Relaxed structures from a DFT study of an O vacancy near the interface of amorphous HfO2 on amorphous Al2O3

They can include metastable forms and reference structures, such as a clean host or a free molecule. Learned potentials proposed many of the starting structures, and made any amorphous part.

A reaction's end (Al52H2Hf40O157), relaxed in HSE06:
251
Lattice="11 0 0 0 11 0 0 0 23.3476" pbc="T T T"
Al 3.325 7.168 0
O 0.769 4.519 0.143
Hf 0.066 6.557 0.229
Hf 1.202 9.507 0.328
Hf 4.703 2.298 0.431
O 2.419 0.178 0.52
O 9.683 3.075 0.502
O 3.778 5.456 0.505
O 7.165 7.261 0.599
Hf 8.176 1.845 0.785
Hf 4.535 9.996 0.949
O 1.771 7.617 1.13
O 10.088 8.24 1.132
Hf 8.092 8.943 1.053
O 4.441 7.827 1.309
O 8.614 10.991 1.454
O 7.474 4.969 1.561
O 1.004 1.944 1.677
O 6.344 9.832 1.749
Hf 5.353 5.809 1.846
O 4.408 1.148 1.991
O 5.067 3.753 1.955
O 10.189 5.643 1.996
Hf 0.087 3.777 2.145
O 0.898 9.855 2.339
O 7.067 1.758 2.601
O 3.45 9.937 2.621
Hf 2.361 0.721 2.745
O 1.646 4.411 3.044
Hf 2.909 8.002 3.036
Hf 10.675 8.33 3.138
O 8.458 9.024 3.132
Hf 8.435 5.259 3.293
O 3.904 6.274 3.291
Hf 7.422 10.888 3.331
O 9.559 3.496 3.534
O 6.611 6.451 3.476
O 1.199 7.183 3.636
Hf 5.3 2.635 3.667
O 3.49 1.831 4.125
O 9.417 6.951 4.176
O 7.112 3.973 4.329
O 1.276 0.848 4.444
O 8.974 0.57 4.476
O 4.525 4.234 4.61
Hf 2.606 5.18 4.596
O 6.344 9.749 4.643
Hf 7.452 7.933 4.704
O 3.217 8.538 4.926
O 10.786 9.151 4.956
Hf 8.394 2.516 5.057
O 6.461 1.586 5.169
Hf 10.775 0.097 5.478
O 1.909 3.526 5.566
Hf 5.716 5.558 5.654
O 7.737 6.069 5.787
O 5.769 7.602 5.839
O 1.278 6.096 5.986
Hf 4.656 9.303 5.969
O 4.187 0.281 6.074
Hf 2.634 1.634 6.086
Hf 10.443 7.202 6.104
O 10.285 2.077 6.181
O 10.039 5.122 6.208
O 8.575 8.67 6.154
O 3.801 5.948 6.363
O 1.418 0.014 6.833
O 8.119 3.183 6.919
O 4.33 2.809 7.029
Hf 0.647 4.124 7.005
Hf 5.659 1.241 7.196
O 0.84 8.211 7.328
O 9.914 10.625 7.396
O 7.74 0.814 7.536
O 6.247 4.988 7.536
Hf 8.402 5.123 7.518
Hf 2.529 7.019 7.542
Hf 7.944 9.824 7.592
O 5.905 10.104 7.639
O 1.6 2.407 7.835
O 3.703 8.727 7.773
O 9.432 7.013 7.851
Hf 9.439 1.803 8.082
O 1.748 5.251 8.242
O 10.102 3.782 8.436
Hf 0.642 9.955 8.376
O 3.907 0.761 8.662
Hf 4.859 4.01 8.681
O 6.003 2.345 8.943
O 10.966 0.8 9.38
O 4.198 5.868 9.354
O 8.445 9.249 9.381
Hf 4.3 9.891 9.399
Hf 2.282 1.639 9.591
O 8.448 5.483 9.598
O 3.131 3.515 9.733
H 0.063 6.145 9.741
O 2.14 10.351 9.747
O 2.317 7.376 9.807
Hf 9.514 7.311 9.87
O 8.855 2.212 10.009
O 5.805 8.439 9.997
O 0.03 8.707 9.971
Hf 2.142 5.342 10.195
O 5.881 10.916 10.387
Hf 9.574 4.029 10.537
O 0.688 4.033 10.681
O 5.647 3.942 10.817
Hf 5.655 1.851 10.893
Hf 4.555 7.125 10.873
Hf 7.277 9.579 11.05
O 3.765 1.483 11.249
O 3.657 8.96 11.234
Hf 10.205 0.851 11.307
H 10.101 6.114 11.436
Hf 1.552 8.928 11.36
O 1.316 1.546 11.532
O 8.38 7.852 11.497
O 8.259 0.268 11.766
O 3.147 5.999 11.976
O 6.134 6.469 12.037
O 10.171 2.687 12.13
O 8.26 4.457 12.115
Al 6.518 4.731 12.083
O 0.02 10.158 12.115
Al 0.851 3.251 12.251
Al 2.746 1.263 12.714
O 6.493 2.057 12.726
O 1.046 7.447 12.791
Al 10.653 6.328 12.958
Al 7.457 7.334 12.969
O 6.823 9.087 12.982
O 0.518 4.806 13.203
O 2.139 10.493 13.198
Al 8.123 1.292 13.349
O 2.209 2.962 13.373
Al 2.718 6.6 13.617
O 4.234 0.682 13.663
O 9.822 0.713 13.702
O 8.973 6.418 13.707
O 6.545 4.563 13.877
Al 0.348 10.675 13.89
Al 8.327 4.505 14.014
O 3.491 8.199 13.994
Al 5.636 1.534 14.213
O 8.624 2.778 14.316
Al 3.572 10.039 14.253
O 7.012 0.434 14.538
O 4.339 5.854 14.461
Al 1.486 4.097 14.716
O 6.694 7.323 14.739
Al 6.817 9.66 14.664
O 0.869 1.201 14.889
Al 10.216 2.096 14.929
Al 4.851 7.527 15.005
Al 5.339 4.596 15.139
O 1.928 5.851 15.076
O 10.837 9.61 15.205
O 5.145 9.498 15.273
O 5.216 2.78 15.415
O 10.823 3.769 15.407
O 8.233 9.14 15.593
O 8.415 5.16 15.81
Al 8.22 7.245 15.813
O 3.068 10.822 15.776
Al 2.196 1.355 16.036
O 2.407 3.205 15.993
O 9.993 7.042 16.198
O 9.651 1.183 16.331
Al 9.305 10.389 16.342
Al 10.244 5.16 16.465
Al 0.046 8.433 16.506
O 4.283 7.318 16.669
Al 2.282 6.26 16.815
O 5.826 4.883 16.877
Al 4.332 10.302 16.992
Al 5.507 2.383 17.18
O 1.615 7.914 17.156
Al 7.604 4.674 17.339
O 5.312 0.705 17.378
O 7.244 2.85 17.37
O 0.737 5.487 17.358
O 7.369 7.124 17.441
Al 8.507 1.643 17.554
O 10.336 9.679 17.623
O 7.997 10.968 17.579
O 2.492 1.552 17.742
Al 2.535 3.39 17.785
Al 5.626 7.596 17.768
O 3.189 5.171 17.906
O 9.599 4.387 17.965
O 5.517 9.311 17.975
O 2.953 10.07 18.191
O 4.405 3.163 18.416
Al 4.894 4.979 18.456
Al 2.113 8.658 18.682
Al 6.829 10.269 18.655
O 1.173 3.533 18.956
Al 0.163 5.032 19.034
O 9.132 2.046 19.12
O 7.612 5.125 19.074
Al 2.69 0.507 19.239
O 5.33 6.586 19.151
Al 8.005 6.982 19.243
Al 10.693 10.375 19.218
O 0.86 0.63 19.543
O 9.721 6.897 19.501
O 7.623 8.873 19.458
Al 8.82 3.837 19.58
O 0.677 8.989 19.665
O 3.058 7.922 19.938
O 1.115 6.253 19.959
O 6.702 0.429 20.074
Al 1.007 2.296 20.201
O 2.758 1.986 20.283
O 5.346 4.449 20.261
Al 3.975 3.216 20.383
Al 0.004 7.557 20.445
O 9.451 10.782 20.373
Al 8.262 1.276 20.511
O 10.268 4.217 20.547
O 3.792 10.646 20.515
O 7.83 3.035 20.838
Al 2.694 6.314 20.768
Al 5.74 6.105 20.96
O 7.269 7.008 20.974
O 2.983 4.537 21.11
Al 3.991 8.894 21.126
Al 5.286 0.318 21.239
Al 7.255 8.745 21.174
O 5.075 2.256 21.405
O 5.671 9.389 21.528
Al 6.389 3.501 21.626
O 4.335 6.976 21.696
O 0.497 2.417 21.91
Al 9.551 10.641 22.117
O 0.079 8.081 22.152
O 8.485 1.023 22.29
Al 10.392 3.875 22.35
O 6.421 5.112 22.377
O 1.955 6.352 22.415
O 8.398 9.322 22.405
O 9.461 5.539 22.713
O 3.138 8.982 22.764
Al 2.519 4.576 22.886
O 0.082 10.953 22.874
O 5.169 0.412 23.014
O 2.84 2.817 23.225
Al 1.364 1.572 23.285
O 6.627 2.738 23.284
Al 7.794 5.731 23.313

A reaction's end (Al52Hf40O157), relaxed in HSE06:
249
Lattice="11 0 0 0 11 0 0 0 23.3476" pbc="T T T"
Al 3.319 7.169 0.011
O 0.765 4.524 0.151
Hf 0.054 6.56 0.239
Hf 1.195 9.514 0.338
Hf 4.702 2.297 0.432
O 2.412 0.183 0.522
O 9.681 3.074 0.509
O 3.77 5.46 0.52
O 7.144 7.265 0.609
Hf 8.174 1.843 0.795
Hf 4.525 9.997 0.962
O 10.062 8.23 1.148
Hf 8.076 8.946 1.075
O 1.751 7.618 1.153
O 4.429 7.825 1.327
O 8.596 10.986 1.469
O 7.468 4.978 1.575
O 1.006 1.952 1.68
O 6.324 9.828 1.789
Hf 5.35 5.813 1.859
O 4.402 1.143 1.993
O 5.062 3.752 1.959
O 10.186 5.64 2.007
Hf 0.085 3.78 2.152
O 0.868 9.872 2.342
O 7.058 1.757 2.606
O 3.421 9.93 2.62
Hf 2.357 0.726 2.746
O 1.636 4.415 3.077
Hf 2.898 7.991 3.054
Hf 10.659 8.348 3.149
O 8.447 9.027 3.159
Hf 8.437 5.261 3.305
O 3.897 6.267 3.311
Hf 7.4 10.889 3.361
O 9.55 3.487 3.529
O 6.614 6.453 3.497
Hf 5.303 2.632 3.666
O 1.177 7.207 3.688
O 3.495 1.825 4.132
O 9.419 6.953 4.187
O 7.106 3.968 4.337
O 1.277 0.852 4.444
O 8.975 0.567 4.474
O 4.534 4.231 4.62
Hf 2.625 5.15 4.622
Hf 7.472 7.921 4.737
O 6.372 9.739 4.715
O 3.243 8.53 4.929
O 10.76 9.156 4.979
Hf 8.397 2.512 5.053
O 6.464 1.562 5.152
Hf 10.774 0.106 5.476
O 1.919 3.509 5.587
Hf 5.737 5.54 5.673
O 7.756 6.045 5.791
O 5.768 7.571 5.859
O 1.331 6.054 6.041
Hf 4.657 9.272 6.009
O 4.189 0.255 6.081
Hf 2.637 1.617 6.087
Hf 10.515 7.181 6.101
O 10.288 2.072 6.18
O 10.067 5.091 6.165
O 8.578 8.595 6.235
O 3.824 5.862 6.468
O 1.416 0.015 6.824
O 8.119 3.177 6.913
O 4.353 2.801 7.009
Hf 0.651 4.117 7.029
Hf 5.657 1.225 7.192
O 0.915 8.206 7.309
O 9.907 10.62 7.397
O 7.735 0.81 7.505
Hf 8.45 5.111 7.511
O 6.292 4.995 7.561
Hf 2.546 6.954 7.642
Hf 7.938 9.824 7.6
O 5.897 10.098 7.676
O 1.61 2.406 7.838
O 3.713 8.68 7.822
O 9.602 6.931 7.889
Hf 9.432 1.788 8.076
O 10.076 3.782 8.429
O 1.543 5.31 8.389
Hf 0.645 9.934 8.356
Hf 4.88 4.011 8.638
O 3.894 0.759 8.661
O 6 2.34 8.937
O 4.152 5.876 9.33
O 10.986 0.795 9.37
O 8.416 9.264 9.4
Hf 4.295 9.895 9.411
Hf 2.248 1.609 9.594
O 8.47 5.498 9.592
O 3.168 3.49 9.7
O 2.133 10.329 9.727
O 2.227 7.292 9.886
Hf 9.438 7.336 9.915
O 0.002 8.674 9.913
O 8.853 2.163 9.993
O 5.804 8.444 10.014
Hf 2.222 5.24 10.288
O 5.851 10.926 10.424
Hf 9.562 3.998 10.543
O 0.709 3.936 10.597
O 5.623 3.965 10.799
Hf 5.609 1.873 10.887
Hf 4.567 7.12 10.881
Hf 7.249 9.603 11.08
O 3.725 1.479 11.245
O 3.631 8.926 11.213
Hf 10.2 0.825 11.3
Hf 1.517 8.855 11.339
O 1.293 1.502 11.543
O 8.353 7.863 11.502
O 8.247 0.271 11.774
O 3.216 5.961 12.007
O 6.147 6.47 12.032
O 10.165 2.674 12.114
O 8.238 4.404 12.062
Al 6.51 4.723 12.078
O 0.002 10.118 12.101
Al 0.848 3.219 12.223
Al 10.664 6.294 12.6
Al 2.729 1.237 12.723
O 6.47 2.071 12.708
O 1.119 7.433 12.801
Al 7.469 7.313 12.994
O 6.821 9.081 13.003
O 0.576 4.808 13.092
O 2.126 10.489 13.216
Al 8.119 1.318 13.338
O 2.21 2.94 13.351
O 8.998 6.34 13.584
Al 2.704 6.622 13.619
O 4.234 0.672 13.656
O 9.822 0.72 13.682
O 6.567 4.578 13.866
Al 0.341 10.669 13.88
Al 8.361 4.542 13.983
O 3.515 8.207 13.999
Al 5.625 1.546 14.206
O 8.628 2.8 14.294
Al 3.565 10.038 14.264
O 7.011 0.458 14.527
O 4.356 5.868 14.483
Al 1.487 4.109 14.675
Al 6.816 9.688 14.673
O 6.716 7.316 14.754
O 0.858 1.204 14.885
Al 10.214 2.11 14.912
Al 4.862 7.533 15.02
Al 5.366 4.614 15.134
O 1.935 5.844 15.069
O 10.819 9.629 15.211
O 10.813 3.805 15.347
O 5.153 9.509 15.292
O 5.217 2.799 15.402
O 8.219 9.165 15.614
O 8.411 5.191 15.805
O 3.064 10.828 15.781
Al 8.199 7.281 15.87
Al 2.184 1.36 16.033
O 2.383 3.208 15.98
O 9.967 7.069 16.214
O 9.638 1.203 16.318
Al 9.313 10.406 16.345
Al 10.235 5.183 16.436
Al 0.041 8.444 16.501
O 4.289 7.343 16.685
Al 2.267 6.259 16.805
O 5.837 4.887 16.881
Al 4.336 10.315 16.997
Al 5.503 2.402 17.169
O 1.611 7.92 17.152
Al 7.619 4.669 17.337
O 0.72 5.499 17.349
O 5.304 0.727 17.356
O 7.244 2.854 17.368
O 7.353 7.156 17.476
Al 8.507 1.653 17.557
O 10.342 9.695 17.627
O 8.006 10.977 17.597
O 2.481 1.561 17.741
Al 2.526 3.398 17.772
Al 5.611 7.62 17.799
O 9.588 4.386 17.945
O 3.183 5.177 17.892
O 5.517 9.337 18.009
O 2.952 10.077 18.197
O 4.4 3.173 18.412
Al 4.89 4.987 18.448
Al 2.11 8.663 18.68
Al 6.851 10.267 18.678
O 1.167 3.547 18.951
Al 0.154 5.046 19.026
O 9.13 2.052 19.126
O 7.616 5.131 19.073
Al 2.684 0.517 19.24
O 5.312 6.588 19.166
Al 10.692 10.383 19.226
Al 8.005 6.982 19.26
O 0.856 0.639 19.549
O 9.722 6.89 19.511
O 7.637 8.875 19.487
Al 8.819 3.841 19.58
O 0.674 8.993 19.669
O 3.052 7.931 19.945
O 1.115 6.258 19.961
O 6.702 0.435 20.086
Al 1.004 2.311 20.198
O 2.754 1.998 20.282
O 5.35 4.447 20.262
Al 3.975 3.223 20.381
O 9.45 10.787 20.383
Al 8.264 1.283 20.52
O 10.267 4.223 20.547
Al 0.005 7.561 20.452
O 3.784 10.654 20.528
O 7.834 3.042 20.848
Al 2.69 6.321 20.776
Al 5.728 6.104 20.969
O 7.261 7.003 20.986
O 2.985 4.545 21.117
Al 3.982 8.902 21.135
Al 5.283 0.32 21.246
Al 7.248 8.74 21.195
O 5.068 2.26 21.416
O 5.663 9.39 21.535
Al 6.387 3.502 21.631
O 4.327 6.979 21.707
O 0.495 2.425 21.912
Al 9.543 10.638 22.127
O 0.071 8.086 22.163
O 8.481 1.023 22.3
Al 10.384 3.877 22.354
O 6.408 5.111 22.39
O 1.948 6.359 22.425
O 8.387 9.323 22.426
O 9.45 5.54 22.723
O 3.131 8.982 22.779
Al 2.517 4.581 22.891
O 0.073 10.955 22.884
O 5.171 0.408 23.024
O 2.838 2.821 23.23
Al 1.362 1.58 23.286
O 6.627 2.738 23.291
Al 7.782 5.736 23.322
